Relaxed surfaces of PtB (R-3m)

Miller indices refer to the conventional cell with roughly a = 3.1 Å, c = 17.1 Å. A slab's termination, or an adsorbate's site, needn't be the most stable one. Unless it was free, the lattice is the bulk crystal's, which may come from another functional.

A (01-12) slab (8 B and 8 Pt atoms), relaxed in RPBE:
16
Lattice="3.1084 0 0 0 6.0148 0 0 0 23.0762" pbc="T T F"
B 0 4.865 7.391
Pt 0 0.968 7.611
Pt 1.554 3.456 7.567
B 1.554 5.631 8.03
B 1.554 3.724 9.714
Pt 0 2.359 10.233
Pt 1.554 5.814 10.238
B 0 4.449 10.748
B 0 2.761 12.329
Pt 1.554 1.397 12.838
Pt 0 4.852 12.843
B 1.554 3.486 13.363
B 1.554 1.58 15.047
Pt 0 0.228 15.465
Pt 1.554 3.755 15.509
B 0 2.345 15.685

A (01-12) slab with H added as an adsorbate (16 B, 1 H and 16 Pt atoms), relaxed in RPBE with the first 16 atoms held:
33
Lattice="-6.2168 0 0 -3.1084 -6.0148 0 0 0 23.0762" pbc="T T F"
B -6.217 -1.149 6.141
B -3.108 -1.149 6.141
Pt -4.663 -2.559 6.317
Pt -1.554 -2.559 6.317
Pt -6.217 -5.047 6.361
Pt -3.108 -5.047 6.361
B -4.663 -0.384 6.78
B -1.554 -0.384 6.78
B -4.663 -2.291 8.464
B -1.554 -2.291 8.464
Pt -6.217 -3.656 8.983
Pt -3.108 -3.656 8.983
Pt -4.663 -0.201 8.988
Pt -1.554 -0.201 8.988
B -6.217 -1.566 9.498
B -3.108 -1.566 9.498
B -6.217 -3.225 11.068
B -3.108 -3.222 11.065
Pt -7.777 -4.552 11.649
Pt -4.656 -4.552 11.649
Pt -6.217 -1.136 11.587
Pt -3.108 -1.128 11.587
B -4.654 -2.471 12.129
B -1.563 -2.471 12.129
B -7.822 -4.235 13.867
B -4.611 -4.235 13.867
Pt -3.108 -5.668 14.094
Pt -6.217 -5.593 14.069
Pt -4.644 -2.095 14.211
Pt -1.573 -2.095 14.211
B -6.217 -3.482 14.426
B -3.108 -3.564 14.868
H -3.108 -3.621 16.077

A (01-12) slab with H added as an adsorbate (16 B, 1 H and 16 Pt atoms), relaxed in RPBE with the first 16 atoms held:
33
Lattice="-6.2168 0 0 -3.1084 -6.0148 0 0 0 23.0762" pbc="T T F"
B -6.217 -1.149 6.141
B -3.108 -1.149 6.141
Pt -4.663 -2.559 6.317
Pt -1.554 -2.559 6.317
Pt -6.217 -5.047 6.361
Pt -3.108 -5.047 6.361
B -4.663 -0.384 6.78
B -1.554 -0.384 6.78
B -4.663 -2.291 8.464
B -1.554 -2.291 8.464
Pt -6.217 -3.656 8.983
Pt -3.108 -3.656 8.983
Pt -4.663 -0.201 8.988
Pt -1.554 -0.201 8.988
B -6.217 -1.566 9.498
B -3.108 -1.566 9.498
B -6.222 -3.21 11.073
B -3.104 -3.21 11.073
Pt -7.771 -4.585 11.563
Pt -4.663 -4.579 11.557
Pt -6.22 -1.115 11.584
Pt -3.106 -1.115 11.584
B -4.663 -2.49 12.091
B -1.554 -2.498 12.097
B -7.771 -4.301 13.732
B -4.663 -4.255 13.697
Pt -4.663 -2.11 14.22
Pt -6.203 -5.598 14.273
Pt -3.122 -5.598 14.273
Pt -1.555 -2.171 14.303
B -6.197 -3.517 14.476
B -3.128 -3.517 14.476
H -1.555 -0.542 15.104

A (01-12) slab with CO added as an adsorbate (16 B, 1 C, 1 O and 16 Pt atoms), relaxed in RPBE with the first 16 atoms held:
34
Lattice="-6.2168 0 0 -3.1084 -6.0148 0 0 0 23.0762" pbc="T T F"
B -6.217 -1.149 6.141
B -3.108 -1.149 6.141
Pt -4.663 -2.559 6.317
Pt -1.554 -2.559 6.317
Pt -6.217 -5.047 6.361
Pt -3.108 -5.047 6.361
B -4.663 -0.384 6.78
B -1.554 -0.384 6.78
B -4.663 -2.291 8.464
B -1.554 -2.291 8.464
Pt -6.217 -3.656 8.983
Pt -3.108 -3.656 8.983
Pt -4.663 -0.201 8.988
Pt -1.554 -0.201 8.988
B -6.217 -1.566 9.498
B -3.108 -1.566 9.498
B -6.217 -3.218 11.055
B -3.108 -3.214 11.062
Pt -7.776 -4.562 11.621
Pt -4.658 -4.561 11.621
Pt -6.217 -1.138 11.596
Pt -3.109 -1.117 11.593
B -4.651 -2.484 12.099
B -1.566 -2.484 12.099
B -7.803 -4.202 13.788
B -4.631 -4.202 13.788
Pt -6.217 -5.553 14.128
Pt -3.108 -5.618 14.102
Pt -4.694 -2.049 14.206
Pt -1.523 -2.049 14.206
B -6.217 -3.466 14.459
B -3.108 -3.486 14.747
C -3.107 -3.713 16.245
O -3.106 -3.86 17.393

A (01-12) slab with CO added as an adsorbate (16 B, 1 C, 1 O and 16 Pt atoms), relaxed in RPBE with the first 16 atoms held:
34
Lattice="-6.2168 0 0 -3.1084 -6.0148 0 0 0 23.0762" pbc="T T F"
B -6.217 -1.149 6.141
B -3.108 -1.149 6.141
Pt -4.663 -2.559 6.317
Pt -1.554 -2.559 6.317
Pt -6.217 -5.047 6.361
Pt -3.108 -5.047 6.361
B -4.663 -0.384 6.78
B -1.554 -0.384 6.78
B -4.663 -2.291 8.464
B -1.554 -2.291 8.464
Pt -6.217 -3.656 8.983
Pt -3.108 -3.656 8.983
Pt -4.663 -0.201 8.988
Pt -1.554 -0.201 8.988
B -6.217 -1.566 9.498
B -3.108 -1.566 9.498
B -6.237 -3.192 11.066
B -3.117 -3.18 11.053
Pt -7.816 -4.553 11.59
Pt -4.665 -4.552 11.565
Pt -6.206 -1.091 11.586
Pt -3.081 -1.098 11.584
B -4.654 -2.462 12.053
B -1.537 -2.461 12.087
B -4.681 -4.175 13.7
B -7.788 -4.142 13.746
Pt -6.283 -5.508 14.117
Pt -3.121 -5.542 14.238
Pt -4.588 -2.033 14.175
Pt -1.524 -2.052 14.346
B -6.165 -3.428 14.46
B -3.105 -3.42 14.508
C -0.824 -0.505 15.801
O -0.9 -0.493 16.972

A (01-12) slab (16 B and 16 Pt atoms), relaxed in RPBE with the first 16 atoms held:
32
Lattice="-6.2168 0 0 -3.1084 -6.0148 0 0 0 23.0762" pbc="T T F"
B -6.217 -1.149 6.141
B -3.108 -1.149 6.141
Pt -4.663 -2.559 6.317
Pt -1.554 -2.559 6.317
Pt -6.217 -5.047 6.361
Pt -3.108 -5.047 6.361
B -4.663 -0.384 6.78
B -1.554 -0.384 6.78
B -4.663 -2.291 8.464
B -1.554 -2.291 8.464
Pt -6.217 -3.656 8.983
Pt -3.108 -3.656 8.983
Pt -4.663 -0.201 8.988
Pt -1.554 -0.201 8.988
B -6.217 -1.566 9.498
B -3.108 -1.566 9.498
B -6.217 -3.236 11.079
B -3.108 -3.236 11.079
Pt -7.771 -4.602 11.585
Pt -4.663 -4.601 11.586
Pt -6.217 -1.145 11.589
Pt -3.109 -1.145 11.589
B -4.663 -2.514 12.106
B -1.555 -2.514 12.106
B -7.771 -4.391 13.796
B -4.663 -4.39 13.796
Pt -6.217 -5.744 14.204
Pt -3.108 -5.744 14.203
Pt -4.663 -2.219 14.251
Pt -1.555 -2.219 14.25
B -6.217 -3.626 14.431
B -3.108 -3.627 14.431
